Relaxed structures from a DFT study of an adlayer of OH on Si-terminated tetragonal WSi2(112)

They can include metastable forms and reference structures, such as a clean host or a free molecule. Learned potentials proposed many of the starting structures, and made any amorphous part.

A slab (H9O9Si60W24), relaxed in rev-vdW-DF2 with the first 48 atoms held:
102
Lattice="12.8777 0 0 -3.2607 9.6582 0 0 0 25" pbc="T T F"
Si 3.079 3.092 6
Si 9.518 3.092 6
Si -0.154 6.311 6
Si 6.285 6.311 6
Si 3.051 9.531 6
Si 9.49 9.531 6
Si 5.51 2.3 6.67
Si 11.949 2.3 6.67
Si 2.276 5.519 6.67
Si 8.715 5.519 6.67
Si -0.957 8.739 6.67
Si 5.482 8.739 6.67
W 1.479 1.485 7.322
W 7.918 1.485 7.322
W 4.685 4.705 7.322
W 11.124 4.705 7.322
W 1.451 7.924 7.322
W 7.89 7.924 7.322
Si 3.887 0.671 7.973
Si 10.326 0.671 7.973
Si 0.654 3.89 7.973
Si 7.093 3.89 7.973
Si 3.86 7.109 7.973
Si 10.299 7.109 7.973
Si 3.085 3.098 8.643
Si 9.524 3.098 8.643
Si -0.148 6.317 8.643
Si 6.29 6.317 8.643
Si 3.057 9.537 8.643
Si 9.496 9.537 8.643
W 5.493 2.283 9.294
W 11.932 2.283 9.294
W 2.26 5.503 9.294
W 8.699 5.503 9.294
W -0.973 8.722 9.294
W 5.465 8.722 9.294
Si 1.462 1.468 9.946
Si 7.901 1.468 9.946
Si 4.668 4.688 9.946
Si 11.107 4.688 9.946
Si 1.435 7.907 9.946
Si 7.874 7.907 9.946
Si 3.893 0.676 10.616
Si 10.332 0.676 10.616
Si 0.66 3.896 10.616
Si 7.099 3.896 10.616
Si 3.866 7.115 10.616
Si 10.304 7.115 10.616
W 3.09 3.1 11.302
W 9.512 3.089 11.274
W -0.165 6.307 11.253
W 6.271 6.319 11.255
W 3.056 9.52 11.274
W 9.49 9.521 11.268
Si 5.487 2.288 11.875
Si 11.931 2.309 11.882
Si -0.968 8.723 11.889
Si 5.482 8.734 11.883
Si 2.277 5.509 11.997
Si 8.714 5.51 11.97
Si 4.702 4.73 12.631
Si 1.412 1.4 12.686
Si 11.098 4.694 12.745
Si 1.44 7.892 12.72
Si 7.91 1.452 12.754
Si 7.87 7.894 12.759
W 7.084 3.894 13.12
W 3.904 0.682 13.154
W 10.337 0.696 13.16
W 0.684 3.9 13.172
W 3.899 7.161 13.182
W 10.334 7.15 13.178
Si -0.176 6.277 13.807
Si 6.274 6.286 13.836
Si 2.91 2.809 13.902
Si 9.585 3.038 13.868
Si 3.026 9.486 13.869
Si 9.446 9.475 13.868
Si 5.744 2.183 14.437
Si -0.731 2.233 14.516
Si -0.681 8.627 14.516
Si 5.631 8.729 14.497
Si 8.354 4.844 14.957
O 2.97 6.249 15.045
Si 1.847 4.919 15.129
O 9.451 6.198 15.095
O 3.106 3.645 15.481
H 9.095 6.928 15.641
H 3.057 6.776 15.861
H 3.965 3.511 15.988
O 5.466 2.507 16.101
O 12.058 2.204 16.194
O -0.765 8.472 16.195
O 5.52 8.626 16.174
H 6.19 3.07 16.45
H -0.243 2.88 16.597
O 7.959 4.544 16.556
H 6.023 9.324 16.628
O 1.27 5.065 16.691
H -0.371 9.233 16.656
H 0.517 5.676 16.78
H 8.648 4.683 17.227

A slab (H9O9Si60W24), relaxed in rev-vdW-DF2 with the first 48 atoms held:
102
Lattice="12.8777 0 0 -3.2607 9.6582 0 0 0 25" pbc="T T F"
Si 3.079 3.092 6
Si 9.518 3.092 6
Si -0.154 6.311 6
Si 6.285 6.311 6
Si 3.051 9.531 6
Si 9.49 9.531 6
Si 5.51 2.3 6.67
Si 11.949 2.3 6.67
Si 2.276 5.519 6.67
Si 8.715 5.519 6.67
Si -0.957 8.739 6.67
Si 5.482 8.739 6.67
W 1.479 1.485 7.322
W 7.918 1.485 7.322
W 4.685 4.705 7.322
W 11.124 4.705 7.322
W 1.451 7.924 7.322
W 7.89 7.924 7.322
Si 3.887 0.671 7.973
Si 10.326 0.671 7.973
Si 0.654 3.89 7.973
Si 7.093 3.89 7.973
Si 3.86 7.109 7.973
Si 10.299 7.109 7.973
Si 3.085 3.098 8.643
Si 9.524 3.098 8.643
Si -0.148 6.317 8.643
Si 6.29 6.317 8.643
Si 3.057 9.537 8.643
Si 9.496 9.537 8.643
W 5.493 2.283 9.294
W 11.932 2.283 9.294
W 2.26 5.503 9.294
W 8.699 5.503 9.294
W -0.973 8.722 9.294
W 5.465 8.722 9.294
Si 1.462 1.468 9.946
Si 7.901 1.468 9.946
Si 4.668 4.688 9.946
Si 11.107 4.688 9.946
Si 1.435 7.907 9.946
Si 7.874 7.907 9.946
Si 3.893 0.676 10.616
Si 10.332 0.676 10.616
Si 0.66 3.896 10.616
Si 7.099 3.896 10.616
Si 3.866 7.115 10.616
Si 10.304 7.115 10.616
W 3.074 3.079 11.244
W 9.512 3.083 11.259
W -0.146 6.333 11.297
W 6.266 6.312 11.261
W 3.054 9.524 11.262
W 9.488 9.531 11.275
Si 5.499 2.288 11.865
Si 11.933 2.304 11.875
Si -0.963 8.725 11.888
Si 5.487 8.732 11.889
Si 2.281 5.509 11.994
Si 8.695 5.525 11.966
Si 1.484 7.949 12.62
Si 1.445 1.467 12.728
Si 11.028 4.632 12.722
Si 7.882 1.461 12.778
Si 4.657 4.687 12.757
Si 7.866 7.902 12.76
W 7.105 3.884 13.116
W 3.893 0.695 13.164
W 10.332 0.704 13.174
W 0.69 3.901 13.165
W 3.905 7.145 13.184
W 10.338 7.156 13.184
Si 3.082 3.057 13.827
Si 6.269 6.351 13.842
Si 9.523 3.056 13.877
Si -0.383 6.133 13.852
Si 2.967 9.509 13.856
Si 9.411 9.53 13.867
Si -1.089 8.984 14.44
Si -0.783 2.347 14.506
Si 5.499 2.5 14.477
Si 5.414 8.935 14.502
Si 8.136 5.045 14.977
Si 1.702 5.061 15.125
O 3.031 6.182 15.102
O 9.371 6.243 15.07
O 0.452 6.384 15.405
H 3.727 5.998 15.76
H 9.819 6.336 15.932
H 0.3 7.213 15.941
O -0.895 8.615 16.117
O -0.724 2.396 16.194
O 5.6 2.608 16.161
O 5.293 8.763 16.172
O 7.909 4.785 16.596
H -0.467 9.348 16.595
H 11.541 1.8 16.657
H 4.898 2.166 16.669
O 1.872 4.448 16.658
H 5.96 9.264 16.669
H 1.238 3.725 16.832
H 7.235 4.094 16.759

A slab (H9O9Si60W24), relaxed in rev-vdW-DF2 with the first 48 atoms held:
102
Lattice="12.8777 0 0 -3.2607 9.6582 0 0 0 25" pbc="T T F"
Si 3.079 3.092 6
Si 9.518 3.092 6
Si -0.154 6.311 6
Si 6.285 6.311 6
Si 3.051 9.531 6
Si 9.49 9.531 6
Si 5.51 2.3 6.67
Si 11.949 2.3 6.67
Si 2.276 5.519 6.67
Si 8.715 5.519 6.67
Si -0.957 8.739 6.67
Si 5.482 8.739 6.67
W 1.479 1.485 7.322
W 7.918 1.485 7.322
W 4.685 4.705 7.322
W 11.124 4.705 7.322
W 1.451 7.924 7.322
W 7.89 7.924 7.322
Si 3.887 0.671 7.973
Si 10.326 0.671 7.973
Si 0.654 3.89 7.973
Si 7.093 3.89 7.973
Si 3.86 7.109 7.973
Si 10.299 7.109 7.973
Si 3.085 3.098 8.643
Si 9.524 3.098 8.643
Si -0.148 6.317 8.643
Si 6.29 6.317 8.643
Si 3.057 9.537 8.643
Si 9.496 9.537 8.643
W 5.493 2.283 9.294
W 11.932 2.283 9.294
W 2.26 5.503 9.294
W 8.699 5.503 9.294
W -0.973 8.722 9.294
W 5.465 8.722 9.294
Si 1.462 1.468 9.946
Si 7.901 1.468 9.946
Si 4.668 4.688 9.946
Si 11.107 4.688 9.946
Si 1.435 7.907 9.946
Si 7.874 7.907 9.946
Si 3.893 0.676 10.616
Si 10.332 0.676 10.616
Si 0.66 3.896 10.616
Si 7.099 3.896 10.616
Si 3.866 7.115 10.616
Si 10.304 7.115 10.616
W 3.072 3.08 11.244
W 9.513 3.089 11.275
W -0.147 6.329 11.299
W 6.265 6.314 11.257
W 3.056 9.522 11.26
W 9.492 9.527 11.277
Si 5.502 2.289 11.864
Si 11.936 2.301 11.879
Si -0.96 8.723 11.882
Si 5.484 8.737 11.883
Si 2.281 5.505 11.995
Si 8.691 5.521 11.968
Si 1.482 7.945 12.626
Si 1.453 1.462 12.733
Si 11.049 4.647 12.691
Si 7.886 1.46 12.785
Si 4.652 4.685 12.768
Si 7.863 7.891 12.769
W 7.088 3.884 13.117
W 3.897 0.693 13.15
W 10.336 0.699 13.165
W 0.687 3.896 13.17
W 3.909 7.152 13.18
W 10.348 7.158 13.188
Si 3.096 3.054 13.826
Si 6.279 6.305 13.844
Si 9.557 3.041 13.883
Si -0.384 6.113 13.882
Si 2.982 9.508 13.851
Si 9.429 9.524 13.863
Si -1.03 8.945 14.437
Si -0.744 2.277 14.524
Si 5.527 2.414 14.489
Si 5.498 8.853 14.496
Si 8.308 4.875 14.962
O 3.001 6.221 15.049
Si 1.708 5.05 15.127
O 9.424 6.213 15.104
O 0.4 6.28 15.492
H 9.052 6.951 15.63
H 3.555 6.279 15.85
H 0.271 7.13 16.009
O -0.779 8.631 16.111
O 12.045 2.235 16.201
O 5.46 2.436 16.168
O 5.41 8.712 16.17
H 6.167 3 16.54
H -0.263 9.352 16.518
H -0.254 2.908 16.608
O 7.927 4.576 16.562
H 5.957 9.367 16.637
O 1.867 4.479 16.692
H 2.483 3.732 16.784
H 8.619 4.739 17.226

A slab (H9O9Si60W24), relaxed in rev-vdW-DF2 with the first 48 atoms held:
102
Lattice="12.8777 0 0 -3.2607 9.6582 0 0 0 25" pbc="T T F"
Si 3.079 3.092 6
Si 9.518 3.092 6
Si -0.154 6.311 6
Si 6.285 6.311 6
Si 3.051 9.531 6
Si 9.49 9.531 6
Si 5.51 2.3 6.67
Si 11.949 2.3 6.67
Si 2.276 5.519 6.67
Si 8.715 5.519 6.67
Si -0.957 8.739 6.67
Si 5.482 8.739 6.67
W 1.479 1.485 7.322
W 7.918 1.485 7.322
W 4.685 4.705 7.322
W 11.124 4.705 7.322
W 1.451 7.924 7.322
W 7.89 7.924 7.322
Si 3.887 0.671 7.973
Si 10.326 0.671 7.973
Si 0.654 3.89 7.973
Si 7.093 3.89 7.973
Si 3.86 7.109 7.973
Si 10.299 7.109 7.973
Si 3.085 3.098 8.643
Si 9.524 3.098 8.643
Si -0.148 6.317 8.643
Si 6.29 6.317 8.643
Si 3.057 9.537 8.643
Si 9.496 9.537 8.643
W 5.493 2.283 9.294
W 11.932 2.283 9.294
W 2.26 5.503 9.294
W 8.699 5.503 9.294
W -0.973 8.722 9.294
W 5.465 8.722 9.294
Si 1.462 1.468 9.946
Si 7.901 1.468 9.946
Si 4.668 4.688 9.946
Si 11.107 4.688 9.946
Si 1.435 7.907 9.946
Si 7.874 7.907 9.946
Si 3.893 0.676 10.616
Si 10.332 0.676 10.616
Si 0.66 3.896 10.616
Si 7.099 3.896 10.616
Si 3.866 7.115 10.616
Si 10.304 7.115 10.616
W 3.069 3.087 11.266
W 9.531 3.1 11.306
W -0.167 6.317 11.255
W 6.275 6.307 11.253
W 3.051 9.523 11.263
W 9.494 9.521 11.272
Si 5.491 2.312 11.881
Si 11.922 2.29 11.88
Si -0.954 8.734 11.88
Si 5.469 8.723 11.889
Si 2.278 5.51 11.971
Si 8.716 5.509 11.997
Si 11.144 4.735 12.631
Si 7.849 1.402 12.685
Si 7.876 7.892 12.711
Si 1.474 1.452 12.756
Si 4.657 4.687 12.755
Si 1.431 7.894 12.759
W 0.652 3.9 13.133
W 3.898 0.695 13.155
W 10.339 0.678 13.166
W 7.126 3.897 13.172
W 3.891 7.15 13.175
W 10.338 7.167 13.18
Si -0.167 6.299 13.833
Si 6.263 6.283 13.806
Si 9.357 2.816 13.905
Si 3.15 3.04 13.865
Si 3.005 9.474 13.861
Si 9.462 9.484 13.86
Si -0.636 2.167 14.438
Si 5.711 2.228 14.514
Si 5.721 8.628 14.514
Si -0.816 8.743 14.495
Si 1.88 4.892 14.982
O 9.408 6.281 15.048
Si 8.273 4.954 15.112
O 3.013 6.19 15.057
O 9.573 3.717 15.474
H 9.355 6.897 15.801
H 10.446 3.75 15.941
H 3.056 6.688 15.896
O -0.819 2.437 16.124
O 5.637 2.168 16.19
O 5.569 8.419 16.191
O -0.955 8.671 16.17
H 11.677 1.681 16.609
H 6.159 2.879 16.607
O 1.633 4.701 16.608
H -0.384 9.314 16.625
O 7.7 5.095 16.677
H 5.769 9.223 16.7
H 0.942 4.04 16.802
H 6.896 5.636 16.762

A slab (H12O12Si60W24), relaxed in rev-vdW-DF2 with the first 48 atoms held:
108
Lattice="12.8777 0 0 -3.2607 9.6582 0 0 0 25" pbc="T T F"
Si 3.079 3.092 6
Si 9.518 3.092 6
Si -0.154 6.311 6
Si 6.285 6.311 6
Si 3.051 9.531 6
Si 9.49 9.531 6
Si 5.51 2.3 6.67
Si 11.949 2.3 6.67
Si 2.276 5.519 6.67
Si 8.715 5.519 6.67
Si -0.957 8.739 6.67
Si 5.482 8.739 6.67
W 1.479 1.485 7.322
W 7.918 1.485 7.322
W 4.685 4.705 7.322
W 11.124 4.705 7.322
W 1.451 7.924 7.322
W 7.89 7.924 7.322
Si 3.887 0.671 7.973
Si 10.326 0.671 7.973
Si 0.654 3.89 7.973
Si 7.093 3.89 7.973
Si 3.86 7.109 7.973
Si 10.299 7.109 7.973
Si 3.085 3.098 8.643
Si 9.524 3.098 8.643
Si -0.148 6.317 8.643
Si 6.29 6.317 8.643
Si 3.057 9.537 8.643
Si 9.496 9.537 8.643
W 5.493 2.283 9.294
W 11.932 2.283 9.294
W 2.26 5.503 9.294
W 8.699 5.503 9.294
W -0.973 8.722 9.294
W 5.465 8.722 9.294
Si 1.462 1.468 9.946
Si 7.901 1.468 9.946
Si 4.668 4.688 9.946
Si 11.107 4.688 9.946
Si 1.435 7.907 9.946
Si 7.874 7.907 9.946
Si 3.893 0.676 10.616
Si 10.332 0.676 10.616
Si 0.66 3.896 10.616
Si 7.099 3.896 10.616
Si 3.866 7.115 10.616
Si 10.304 7.115 10.616
W 9.482 9.519 11.234
W 3.089 3.1 11.303
W 9.533 3.093 11.309
W -0.174 6.312 11.269
W 6.262 6.312 11.251
W 3.052 9.513 11.294
Si 5.476 2.299 11.891
Si 11.931 2.253 11.946
Si -1.026 8.728 11.929
Si 5.481 8.71 11.896
Si 2.274 5.512 11.998
Si 8.712 5.505 12.008
Si 1.46 1.444 12.498
Si 7.869 1.406 12.627
Si 4.699 4.737 12.637
Si 11.125 4.741 12.627
Si 7.872 7.893 12.624
Si 1.428 7.896 12.706
W 7.101 3.889 13.141
W 3.891 0.679 13.159
W 10.353 0.683 13.205
W 0.673 3.903 13.16
W 3.876 7.162 13.197
W 10.282 7.188 13.225
Si -0.212 6.263 13.832
Si 6.24 6.28 13.815
Si 2.86 2.782 13.898
Si 9.294 2.788 13.929
Si 3.024 9.495 13.913
Si 5.736 2.19 14.454
Si -0.696 8.602 14.5
Si 5.622 8.754 14.526
Si 8.956 9.108 14.509
Si -0.691 2.285 14.561
Si 1.82 4.893 15.103
Si 8.277 4.873 15.106
O 9.365 6.192 15.138
O 0.215 0.875 15.231
O 2.857 6.306 15.18
O 9.521 3.645 15.448
O 3.171 3.732 15.397
H 2.31 7.094 15.383
H 8.977 6.994 15.649
H 1.094 0.811 15.681
H 4.043 3.519 15.895
H 10.507 3.489 15.915
O 8.586 8.405 16.047
O 5.397 2.626 16.095
O 11.73 2.954 16.131
O 5.73 8.604 16.219
O -0.927 8.828 16.168
H 7.648 8.519 16.333
H 6.082 3.27 16.39
H -0.491 3.644 16.393
O 1.029 4.897 16.592
O 7.446 4.92 16.576
H 5.257 7.836 16.587
H -1.552 8.203 16.581
H 8.002 4.937 17.374
H 1.571 5.002 17.392

A slab (H12O12Si60W24), relaxed in rev-vdW-DF2 with the first 48 atoms held:
108
Lattice="12.8777 0 0 -3.2607 9.6582 0 0 0 25" pbc="T T F"
Si 3.079 3.092 6
Si 9.518 3.092 6
Si -0.154 6.311 6
Si 6.285 6.311 6
Si 3.051 9.531 6
Si 9.49 9.531 6
Si 5.51 2.3 6.67
Si 11.949 2.3 6.67
Si 2.276 5.519 6.67
Si 8.715 5.519 6.67
Si -0.957 8.739 6.67
Si 5.482 8.739 6.67
W 1.479 1.485 7.322
W 7.918 1.485 7.322
W 4.685 4.705 7.322
W 11.124 4.705 7.322
W 1.451 7.924 7.322
W 7.89 7.924 7.322
Si 3.887 0.671 7.973
Si 10.326 0.671 7.973
Si 0.654 3.89 7.973
Si 7.093 3.89 7.973
Si 3.86 7.109 7.973
Si 10.299 7.109 7.973
Si 3.085 3.098 8.643
Si 9.524 3.098 8.643
Si -0.148 6.317 8.643
Si 6.29 6.317 8.643
Si 3.057 9.537 8.643
Si 9.496 9.537 8.643
W 5.493 2.283 9.294
W 11.932 2.283 9.294
W 2.26 5.503 9.294
W 8.699 5.503 9.294
W -0.973 8.722 9.294
W 5.465 8.722 9.294
Si 1.462 1.468 9.946
Si 7.901 1.468 9.946
Si 4.668 4.688 9.946
Si 11.107 4.688 9.946
Si 1.435 7.907 9.946
Si 7.874 7.907 9.946
Si 3.893 0.676 10.616
Si 10.332 0.676 10.616
Si 0.66 3.896 10.616
Si 7.099 3.896 10.616
Si 3.866 7.115 10.616
Si 10.304 7.115 10.616
W 9.482 9.519 11.234
W 3.09 3.102 11.305
W 9.53 3.095 11.312
W -0.174 6.308 11.255
W 6.264 6.312 11.25
W 3.051 9.513 11.29
Si 5.475 2.297 11.901
Si 11.931 2.252 11.947
Si -1.027 8.726 11.935
Si 5.482 8.712 11.894
Si 2.276 5.512 12
Si 8.712 5.507 12.016
Si 1.467 1.449 12.475
Si 7.872 1.398 12.634
Si 4.703 4.743 12.629
Si 11.123 4.735 12.615
Si 7.878 7.895 12.632
Si 1.421 7.888 12.705
W 3.884 0.673 13.161
W 10.358 0.68 13.202
W 0.676 3.904 13.165
W 7.102 3.894 13.163
W 3.873 7.166 13.197
W 10.292 7.185 13.226
Si -0.212 6.231 13.803
Si 6.242 6.279 13.81
Si 2.875 2.789 13.891
Si 9.305 2.791 13.92
Si 3.019 9.489 13.902
Si 5.799 2.156 14.465
Si -0.585 8.521 14.523
Si 5.661 8.717 14.524
Si 9.007 9.124 14.497
Si -0.661 2.266 14.558
H 1.319 0.94 15.14
Si 1.832 4.925 15.12
Si 8.285 4.922 15.13
O 9.379 6.232 15.124
O 2.872 6.329 15.146
O 0.328 0.89 15.21
O 9.559 3.684 15.422
O 3.222 3.784 15.352
H 2.395 7.096 15.52
H 9.036 7.024 15.677
H 10.453 3.569 15.921
H 4.057 3.671 15.886
O 8.626 8.468 16.045
O 5.473 2.444 16.132
O 11.811 2.864 16.17
O -0.583 8.594 16.205
O 5.77 8.598 16.218
H 7.675 8.524 16.301
H 5.031 1.698 16.582
O 1.181 5.02 16.641
O 7.601 5.087 16.638
H 5.346 7.814 16.613
H 0.395 4.444 16.73
H -1.107 7.911 16.662
H 11.665 2.14 16.811
H 6.908 4.423 16.804

A slab (H12O12Si60W24), relaxed in rev-vdW-DF2 with the first 48 atoms held:
108
Lattice="12.8777 0 0 -3.2607 9.6582 0 0 0 25" pbc="T T F"
Si 3.079 3.092 6
Si 9.518 3.092 6
Si -0.154 6.311 6
Si 6.285 6.311 6
Si 3.051 9.531 6
Si 9.49 9.531 6
Si 5.51 2.3 6.67
Si 11.949 2.3 6.67
Si 2.276 5.519 6.67
Si 8.715 5.519 6.67
Si -0.957 8.739 6.67
Si 5.482 8.739 6.67
W 1.479 1.485 7.322
W 7.918 1.485 7.322
W 4.685 4.705 7.322
W 11.124 4.705 7.322
W 1.451 7.924 7.322
W 7.89 7.924 7.322
Si 3.887 0.671 7.973
Si 10.326 0.671 7.973
Si 0.654 3.89 7.973
Si 7.093 3.89 7.973
Si 3.86 7.109 7.973
Si 10.299 7.109 7.973
Si 3.085 3.098 8.643
Si 9.524 3.098 8.643
Si -0.148 6.317 8.643
Si 6.29 6.317 8.643
Si 3.057 9.537 8.643
Si 9.496 9.537 8.643
W 5.493 2.283 9.294
W 11.932 2.283 9.294
W 2.26 5.503 9.294
W 8.699 5.503 9.294
W -0.973 8.722 9.294
W 5.465 8.722 9.294
Si 1.462 1.468 9.946
Si 7.901 1.468 9.946
Si 4.668 4.688 9.946
Si 11.107 4.688 9.946
Si 1.435 7.907 9.946
Si 7.874 7.907 9.946
Si 3.893 0.676 10.616
Si 10.332 0.676 10.616
Si 0.66 3.896 10.616
Si 7.099 3.896 10.616
Si 3.866 7.115 10.616
Si 10.304 7.115 10.616
W 3.091 3.102 11.297
W 9.53 3.102 11.297
W -0.168 6.314 11.255
W 6.27 6.314 11.254
W 3.043 9.513 11.252
W 9.482 9.513 11.252
Si 5.482 2.281 11.897
Si 11.921 2.281 11.897
Si -0.981 8.713 11.9
Si 5.458 8.713 11.9
Si 2.268 5.518 11.994
Si 8.707 5.519 11.994
Si 4.707 4.735 12.629
Si 11.146 4.735 12.628
Si 1.394 1.385 12.66
Si 7.832 1.384 12.662
Si 1.445 7.933 12.709
Si 7.883 7.932 12.709
W 0.679 3.889 13.149
W 7.118 3.89 13.149
W 3.882 0.697 13.152
W 10.32 0.697 13.152
W 3.884 7.158 13.191
W 10.322 7.157 13.192
Si -0.228 6.286 13.828
Si 6.214 6.288 13.828
Si 2.892 2.822 13.881
Si 9.331 2.823 13.881
Si 2.851 9.35 14.241
Si 9.289 9.351 14.243
Si -0.686 2.152 14.438
Si 5.754 2.151 14.438
Si -0.973 8.921 14.516
Si 5.473 8.914 14.516
Si 1.854 4.953 15.081
Si 8.291 4.952 15.082
O 2.905 6.318 15.098
O 9.345 6.316 15.098
O 3.206 3.75 15.362
O 9.643 3.748 15.364
H 2.58 7.157 15.565
H 9.019 7.156 15.564
H 4.065 3.542 15.87
H 10.502 3.541 15.871
O 2.527 8.772 15.881
O 8.963 8.771 15.882
O 5.423 2.581 16.083
O 11.862 2.583 16.083
O -0.916 8.892 16.193
O 5.528 8.887 16.193
H 1.693 9.113 16.26
H 8.126 9.107 16.258
H -0.32 3.202 16.398
H 6.119 3.199 16.399
O 1.101 4.935 16.578
O 7.539 4.937 16.579
H -1.758 8.627 16.613
H 4.688 8.617 16.613
H 1.658 5.084 17.362
H 8.096 5.085 17.362

A slab (H12O12Si60W24), relaxed in rev-vdW-DF2 with the first 48 atoms held:
108
Lattice="12.8777 0 0 -3.2607 9.6582 0 0 0 25" pbc="T T F"
Si 3.079 3.092 6
Si 9.518 3.092 6
Si -0.154 6.311 6
Si 6.285 6.311 6
Si 3.051 9.531 6
Si 9.49 9.531 6
Si 5.51 2.3 6.67
Si 11.949 2.3 6.67
Si 2.276 5.519 6.67
Si 8.715 5.519 6.67
Si -0.957 8.739 6.67
Si 5.482 8.739 6.67
W 1.479 1.485 7.322
W 7.918 1.485 7.322
W 4.685 4.705 7.322
W 11.124 4.705 7.322
W 1.451 7.924 7.322
W 7.89 7.924 7.322
Si 3.887 0.671 7.973
Si 10.326 0.671 7.973
Si 0.654 3.89 7.973
Si 7.093 3.89 7.973
Si 3.86 7.109 7.973
Si 10.299 7.109 7.973
Si 3.085 3.098 8.643
Si 9.524 3.098 8.643
Si -0.148 6.317 8.643
Si 6.29 6.317 8.643
Si 3.057 9.537 8.643
Si 9.496 9.537 8.643
W 5.493 2.283 9.294
W 11.932 2.283 9.294
W 2.26 5.503 9.294
W 8.699 5.503 9.294
W -0.973 8.722 9.294
W 5.465 8.722 9.294
Si 1.462 1.468 9.946
Si 7.901 1.468 9.946
Si 4.668 4.688 9.946
Si 11.107 4.688 9.946
Si 1.435 7.907 9.946
Si 7.874 7.907 9.946
Si 3.893 0.676 10.616
Si 10.332 0.676 10.616
Si 0.66 3.896 10.616
Si 7.099 3.896 10.616
Si 3.866 7.115 10.616
Si 10.304 7.115 10.616
W 9.484 9.517 11.232
W 3.087 3.098 11.304
W 9.533 3.092 11.313
W -0.173 6.31 11.268
W 6.261 6.317 11.258
W 3.053 9.514 11.295
Si 5.48 2.298 11.892
Si 11.928 2.254 11.919
Si -1.024 8.725 11.929
Si 5.474 8.715 11.898
Si 2.274 5.508 11.995
Si 8.71 5.502 12.013
Si 1.465 1.438 12.495
Si 7.876 1.409 12.647
Si 4.697 4.737 12.639
Si 11.123 4.74 12.623
Si 7.878 7.895 12.611
Si 1.428 7.895 12.711
W 7.096 3.895 13.142
W 3.891 0.678 13.159
W 10.364 0.682 13.204
W 0.67 3.896 13.159
W 3.867 7.157 13.195
W 10.282 7.185 13.226
Si -0.213 6.256 13.829
Si 6.241 6.268 13.83
Si 2.865 2.78 13.896
Si 9.317 2.792 13.948
Si 3.026 9.487 13.914
Si -0.676 2.231 14.492
Si 5.736 2.192 14.455
Si -0.681 8.589 14.499
Si 5.689 8.659 14.512
Si 8.959 9.089 14.513
Si 8.335 4.828 15.117
Si 1.819 4.892 15.093
O 9.376 6.191 15.129
O 2.866 6.285 15.167
O 0.214 0.868 15.256
O 3.157 3.716 15.406
O 9.579 3.659 15.411
H 2.387 7.08 15.474
H 1.132 0.826 15.619
H 8.985 6.983 15.647
H 4.034 3.526 15.898
H 10.84 3.386 16.037
O 5.412 2.628 16.097
O 8.582 8.393 16.054
O 11.788 2.94 16.194
O 5.723 8.548 16.222
O -0.899 8.805 16.168
H 7.628 8.436 16.306
H 6.091 3.287 16.379
H -0.426 3.655 16.399
O 1.013 4.878 16.581
O 7.48 4.873 16.57
H -1.527 8.183 16.581
H 5.615 9.426 16.63
H 8.02 4.927 17.378
H 1.552 4.953 17.388

A slab (H15O15Si60W24), relaxed in rev-vdW-DF2 with the first 48 atoms held:
114
Lattice="12.8777 0 0 -3.2607 9.6582 0 0 0 25" pbc="T T F"
Si 3.079 3.092 6
Si 9.518 3.092 6
Si -0.154 6.311 6
Si 6.285 6.311 6
Si 3.051 9.531 6
Si 9.49 9.531 6
Si 5.51 2.3 6.67
Si 11.949 2.3 6.67
Si 2.276 5.519 6.67
Si 8.715 5.519 6.67
Si -0.957 8.739 6.67
Si 5.482 8.739 6.67
W 1.479 1.485 7.322
W 7.918 1.485 7.322
W 4.685 4.705 7.322
W 11.124 4.705 7.322
W 1.451 7.924 7.322
W 7.89 7.924 7.322
Si 3.887 0.671 7.973
Si 10.326 0.671 7.973
Si 0.654 3.89 7.973
Si 7.093 3.89 7.973
Si 3.86 7.109 7.973
Si 10.299 7.109 7.973
Si 3.085 3.098 8.643
Si 9.524 3.098 8.643
Si -0.148 6.317 8.643
Si 6.29 6.317 8.643
Si 3.057 9.537 8.643
Si 9.496 9.537 8.643
W 5.493 2.283 9.294
W 11.932 2.283 9.294
W 2.26 5.503 9.294
W 8.699 5.503 9.294
W -0.973 8.722 9.294
W 5.465 8.722 9.294
Si 1.462 1.468 9.946
Si 7.901 1.468 9.946
Si 4.668 4.688 9.946
Si 11.107 4.688 9.946
Si 1.435 7.907 9.946
Si 7.874 7.907 9.946
Si 3.893 0.676 10.616
Si 10.332 0.676 10.616
Si 0.66 3.896 10.616
Si 7.099 3.896 10.616
Si 3.866 7.115 10.616
Si 10.304 7.115 10.616
W 3.07 3.077 11.223
W -0.173 6.311 11.238
W 3.04 9.514 11.248
W 9.534 3.084 11.299
W 6.246 6.311 11.254
W 9.491 9.525 11.265
Si 5.507 2.232 11.919
Si 11.936 2.272 11.92
Si -0.999 8.744 11.918
Si 2.272 5.496 11.974
Si 8.701 5.518 11.996
Si 5.421 8.721 12.061
Si 1.515 1.491 12.524
Si 7.914 1.468 12.508
Si 11.127 4.742 12.612
Si 1.445 7.902 12.605
Si 7.837 7.889 12.692
Si 4.594 4.684 12.779
W 0.664 3.909 13.131
W 7.099 3.897 13.131
W 3.894 0.696 13.209
W 10.422 0.737 13.226
W 10.322 7.17 13.184
W 3.827 7.141 13.275
Si -0.171 6.257 13.767
Si 6.276 6.301 13.818
Si 9.289 2.843 13.911
Si 2.924 2.969 13.904
Si 9.208 9.195 14.277
Si -0.648 2.266 14.501
Si 5.285 2.782 14.451
Si -0.699 8.515 14.512
Si 2.398 9.15 14.542
H 7.416 1.188 14.952
Si 4.965 8.516 15.047
Si 8.316 4.874 15.104
O 9.373 6.237 15.1
O 6.342 9.504 15.121
O 0.391 0.961 15.244
H 1.375 1.095 15.188
Si 1.646 4.805 15.223
O 2.813 6.078 15.214
O 7.125 0.305 15.313
O 9.562 3.697 15.387
H 9.006 7.04 15.58
H 7.114 9.102 15.637
H 2.46 6.884 15.698
O 2.593 3.45 15.831
O 8.612 8.595 15.869
H 10.802 3.352 16.025
O 5.175 2.995 16.143
O 1.98 8.461 16.101
O 11.754 2.912 16.192
O -0.822 8.42 16.195
H 3.46 3.504 16.325
H -0.493 3.645 16.46
H 5.914 3.569 16.454
O 7.481 4.949 16.57
O 0.72 5.037 16.633
H 0.189 5.857 16.635
O 4.879 7.938 16.618
H 0.037 8.691 16.586
H 9.115 8.994 16.604
H 4.88 6.966 16.663
H 2.677 8.639 16.765
H 8.036 4.939 17.37
